Monoclinic Sc2WC2 from first principles

Sc2WC2 was derived from Sc2VC2 (C2/c; itself a constructed crystal) by replacing V by W.

How was it computed?
The DFT code relaxed the cell in r2SCAN, with the DFT code's soft PAW datasets, plane waves to 500 eV, Gaussian smearing of 0.1 eV. A copy was also relaxed with the hybrid HSE06 and PBEsol.

Computing times, on virtual CPUs of a shared AMD EPYC server
Method | k-points | One run
r2SCAN | 8×8×7 | 2.2 min on 1 CPU
PBEsol | 8×8×7 | 78 s on 1 CPU
r2SCAN+SOC | 8×8×7 | 2 min on 2 CPUs
HSE06 | 8×8×7 | 77 s on 8 CPUs
One run is the wall time to compute the 10-atom cell from scratch, at fixed geometry with those k-points, plus any analysis of its bands, orbitals and charges, which differs between methods.

The formation energy's elemental references include diamond-cubic C. The resistivity is only the part that phonons cause in a perfect, ordered crystal, by the Boltzmann equation with harmonic phonons and no thermal expansion. In tests, half of 74 compounds measured 1.1 to 2 times r2SCAN's value, or 1.2 to 2.1 times PBEsol's, in part from their defects. A quarter measured more, carbides often several times as much, and a few about a third less than was computed. Spin-orbit coupling is left out, and can matter with W: in tests with Ta, W, Re, Ir and Pt, leaving it out put the resistivity 4 to 36% low. The mean over directions is the inverse of the mean conductivity, and is near a polycrystal's value. HSE06 tends to make a metal's bands too wide and its moments too large, so a GGA is often nearer to measurement.

Where are the atoms?
Monoclinic, C2/c (No. 15), with a = 5.470 Å, b = 9.744 Å, c = 5.486 Å, β = 106.9°
C 8f (0.270, 0.082, 0.001)
Sc 4e (0, 0.084, 1/4), 4e (0, 0.239, 3/4)
W 4e (0, 0.450, 1/4)

What is known of its stability?
At 0 K, r2SCAN finds no imaginary vibration in a supercell of 80 atoms.

What does the calculation predict?
Property | r2SCAN | HSE06 | PBEsol
Formation energy (eV/atom) | −0.634 | −0.577 | −0.549
Volume per atom (Å³) | 13.99 | 13.88 | 13.66
Resistivity from phonons at 300 K (mean over directions), in μΩ cm | 33.8 | n/a | 31.8
Bulk modulus (GPa) | n/a | n/a | 160

It has no band gap in r2SCAN, and the states at the Fermi level are mainly Sc d and W d. It has none in HSE06 either.